Relaxed surfaces of BaSr4O5 (R-3m)

Miller indices refer to the conventional cell with roughly a = 3.7 Å, c = 90.9 Å. A slab's termination, or an adsorbate's site, needn't be the most stable one. Unless it was free, the lattice is the bulk crystal's, which may come from another functional.

A (1 0 -1 22) slab (10 Ba, 50 O and 40 Sr atoms), relaxed in r2SCAN+rVV10:
100
Lattice="3.6617 0 0 0 38.1909 0 0 0 27.183" pbc="T T F"
Ba 0 8.476 7.946
O 1.831 6.671 8.103
Sr 0 4.767 8.178
Sr 0 1.159 8.297
O 1.831 3.012 8.275
Sr 0 35.729 8.424
O 1.831 37.561 8.414
O 1.831 33.928 8.545
O 0 11.014 8.649
Sr 0 32.1 8.552
Sr 0 28.464 8.684
O 1.831 30.297 8.676
Sr 0 24.824 8.825
O 1.831 26.666 8.812
O 1.831 23.033 8.95
Ba 0 13.663 9.013
Sr 0 17.543 9.024
O 1.831 19.394 9.048
Sr 0 21.187 8.952
O 1.831 15.73 9.074
Ba 1.831 10.53 10.29
O 0 8.384 10.485
O 0 4.856 10.651
Sr 1.831 6.691 10.66
O 0 1.255 10.8
Sr 1.831 3.067 10.781
O 1.831 13.104 10.947
O 0 35.826 10.936
Sr 1.831 37.637 10.902
Sr 1.831 34.011 11.027
O 0 32.2 11.068
O 0 28.571 11.202
Sr 1.831 30.38 11.153
O 0 24.939 11.342
Sr 1.831 26.742 11.286
Sr 1.831 23.092 11.43
O 0 17.667 11.532
Sr 1.831 19.453 11.54
O 0 21.301 11.471
Ba 1.831 15.675 11.695
Ba 0 12.441 12.871
Sr 0 8.677 13.106
O 1.831 10.455 13.086
O 1.831 6.81 13.188
O 1.831 3.181 13.326
Sr 0 5.012 13.277
Sr 0 1.372 13.406
Sr 0 35.931 13.53
O 1.831 37.743 13.461
O 0 15.02 13.591
O 1.831 34.115 13.591
O 1.831 30.487 13.722
Sr 0 32.3 13.653
Sr 0 28.668 13.777
Sr 0 25.028 13.906
O 1.831 26.859 13.857
O 1.831 23.23 13.995
O 1.831 19.585 14.097
Sr 0 21.363 14.077
Ba 0 17.599 14.312
Ba 1.831 14.365 15.488
Sr 1.831 10.587 15.643
O 0 8.738 15.712
O 0 12.373 15.651
O 0 5.101 15.841
Sr 1.831 6.948 15.753
Sr 1.831 3.298 15.897
O 0 1.469 15.981
Sr 1.831 37.851 16.03
O 0 36.031 16.115
O 1.831 16.936 16.236
O 0 32.404 16.247
Sr 1.831 34.22 16.156
Sr 1.831 30.594 16.281
Sr 1.831 26.973 16.402
O 0 28.784 16.383
Sr 1.831 23.349 16.523
O 0 25.184 16.532
O 0 21.656 16.698
Ba 1.831 19.51 16.893
O 1.831 10.646 18.135
O 1.831 14.31 18.109
O 1.831 7.007 18.233
Sr 0 8.852 18.231
Sr 0 12.497 18.159
Ba 0 16.377 18.17
O 1.831 3.374 18.371
Sr 0 5.216 18.358
Sr 0 1.576 18.499
O 0 19.026 18.534
O 1.831 37.933 18.507
O 1.831 34.302 18.638
Sr 0 36.131 18.631
O 1.831 30.67 18.769
Sr 0 32.502 18.759
O 1.831 27.028 18.908
Sr 0 28.881 18.886
Sr 0 25.273 19.005
O 1.831 23.369 19.08
Ba 0 21.564 19.237

A (0001) slab (4 Ba, 20 O and 16 Sr atoms), relaxed in r2SCAN+rVV10 with the first 30 atoms held:
40
Lattice="3.6617 0 0 0 6.3422 0 0 0 46.0946" pbc="T T F"
O 1.831 1.057 12.918
O 0 4.228 12.918
Sr 0 0 14.384
Sr 1.831 3.171 14.384
O 0 2.114 15.861
O 1.831 5.285 15.861
Sr 1.831 1.057 17.337
Sr 0 4.228 17.337
O 0 0 18.813
O 1.831 3.171 18.813
Sr 0 2.114 20.289
Sr 1.831 5.285 20.289
O 1.831 1.057 21.765
O 0 4.228 21.765
Sr 0 0 23.241
Sr 1.831 3.171 23.241
O 0 2.114 24.716
O 1.831 5.285 24.716
Sr 1.831 1.057 26.192
Sr 0 4.228 26.192
O 0 0 27.668
O 1.831 3.171 27.668
Sr 0 2.114 29.144
Sr 1.831 5.285 29.144
O 1.831 1.057 30.62
O 0 4.228 30.62
Sr 0 0 32.096
Sr 1.831 3.171 32.096
O 0 2.114 33.572
O 1.831 5.285 33.572
Ba 0 6.053 8.196
O 1.831 0.783 9.451
O 0 4.38 9.739
Ba 0 2.163 11.054
Ba 1.831 5.277 11.387
Sr 1.831 1.037 34.927
Sr 0 4.303 35.197
O 0 0.16 36.353
O 1.831 2.933 36.612
Ba 0 1.859 37.878

A (1 0 -1 22) slab (14 Ba, 70 O and 56 Sr atoms), relaxed in r2SCAN+rVV10 with the first 58 atoms held:
140
Lattice="3.6617 0 0 0 38.1909 0 0 0 32.2139" pbc="T T F"
O 1.831 10.433 13.115
O 1.831 6.811 13.23
Sr 0 8.626 13.17
Sr 0 4.997 13.29
Sr 0 1.368 13.411
O 1.831 3.182 13.351
Sr 0 35.93 13.531
O 1.831 37.744 13.471
O 0 15.02 13.591
O 1.831 34.115 13.591
O 1.831 30.487 13.712
Sr 0 32.301 13.652
O 1.831 26.858 13.832
Sr 0 28.672 13.772
Sr 0 25.043 13.893
Sr 0 21.414 14.013
O 1.831 23.229 13.953
O 1.831 19.607 14.068
Ba 0 17.631 14.252
Ba 1.831 14.34 15.446
O 0 12.364 15.63
O 0 8.742 15.746
Sr 1.831 10.557 15.685
Sr 1.831 6.928 15.806
Sr 1.831 3.299 15.926
O 0 5.113 15.866
O 0 1.484 15.987
Sr 1.831 37.861 16.047
O 1.831 16.951 16.107
O 0 36.046 16.107
O 0 32.418 16.227
Sr 1.831 34.232 16.167
O 0 28.789 16.348
Sr 1.831 30.603 16.288
Sr 1.831 26.974 16.408
Sr 1.831 23.345 16.529
O 0 25.16 16.468
O 0 21.538 16.584
Ba 1.831 19.562 16.768
Ba 0 16.27 17.962
O 1.831 14.295 18.146
Sr 0 12.488 18.2
Sr 0 8.858 18.321
O 1.831 10.673 18.261
Sr 0 5.23 18.442
O 1.831 7.044 18.382
O 1.831 3.415 18.502
Sr 0 1.601 18.562
O 0 18.882 18.622
O 1.831 37.977 18.622
O 1.831 34.349 18.743
Sr 0 36.163 18.683
Sr 0 32.534 18.803
Sr 0 28.905 18.924
O 1.831 30.72 18.863
Sr 0 25.276 19.044
O 1.831 27.091 18.984
O 1.831 23.469 19.099
Ba 0 8.472 7.969
O 1.831 6.661 8.13
Sr 0 4.771 8.199
Sr 0 1.163 8.306
O 1.831 3.014 8.294
Sr 0 35.733 8.426
O 1.831 37.571 8.422
Sr 0 32.106 8.547
O 1.831 33.942 8.545
O 0 10.984 8.674
Sr 0 28.474 8.669
O 1.831 30.313 8.666
Sr 0 24.835 8.789
O 1.831 26.679 8.787
Sr 0 21.19 8.905
O 1.831 23.038 8.905
Ba 0 13.64 9.022
Sr 0 17.53 9
O 1.831 19.383 9.011
O 1.831 15.705 9.068
Ba 1.831 10.505 10.325
O 0 8.365 10.513
O 0 4.85 10.679
Sr 1.831 6.688 10.685
O 0 1.257 10.814
Sr 1.831 3.063 10.792
O 0 35.832 10.939
Sr 1.831 37.635 10.907
O 1.831 13.086 10.957
Sr 1.831 34.01 11.026
Sr 1.831 30.381 11.145
O 0 32.208 11.062
O 0 28.579 11.182
O 0 24.945 11.299
Sr 1.831 26.747 11.265
O 0 21.303 11.411
Sr 1.831 23.108 11.385
O 0 17.664 11.497
Sr 1.831 19.464 11.495
Ba 1.831 15.666 11.684
Ba 0 12.406 12.878
Ba 0 21.496 19.336
Ba 1.831 18.236 20.529
Sr 1.831 14.438 20.719
O 0 16.238 20.717
Sr 1.831 10.794 20.829
O 0 12.598 20.803
Sr 1.831 7.155 20.948
O 0 8.957 20.915
O 0 5.323 21.032
Sr 1.831 3.521 21.068
O 0 1.694 21.152
Sr 1.831 38.082 21.188
O 1.831 20.816 21.256
Sr 1.831 34.458 21.307
O 0 36.26 21.275
Sr 1.831 30.839 21.422
O 0 32.645 21.4
Sr 1.831 27.213 21.529
O 0 29.052 21.535
O 0 25.537 21.701
Ba 1.831 23.397 21.889
O 1.831 18.197 23.146
O 1.831 14.519 23.202
Sr 0 16.372 23.214
Ba 0 20.262 23.192
O 1.831 10.864 23.309
Sr 0 12.712 23.309
O 1.831 7.222 23.427
Sr 0 9.066 23.425
O 1.831 3.589 23.547
Sr 0 5.428 23.545
O 0 22.917 23.54
Sr 0 1.796 23.666
O 1.831 38.15 23.669
O 1.831 34.522 23.792
Sr 0 36.359 23.788
O 1.831 30.888 23.92
Sr 0 32.739 23.908
Sr 0 29.131 24.015
O 1.831 27.241 24.084
Ba 0 25.43 24.245
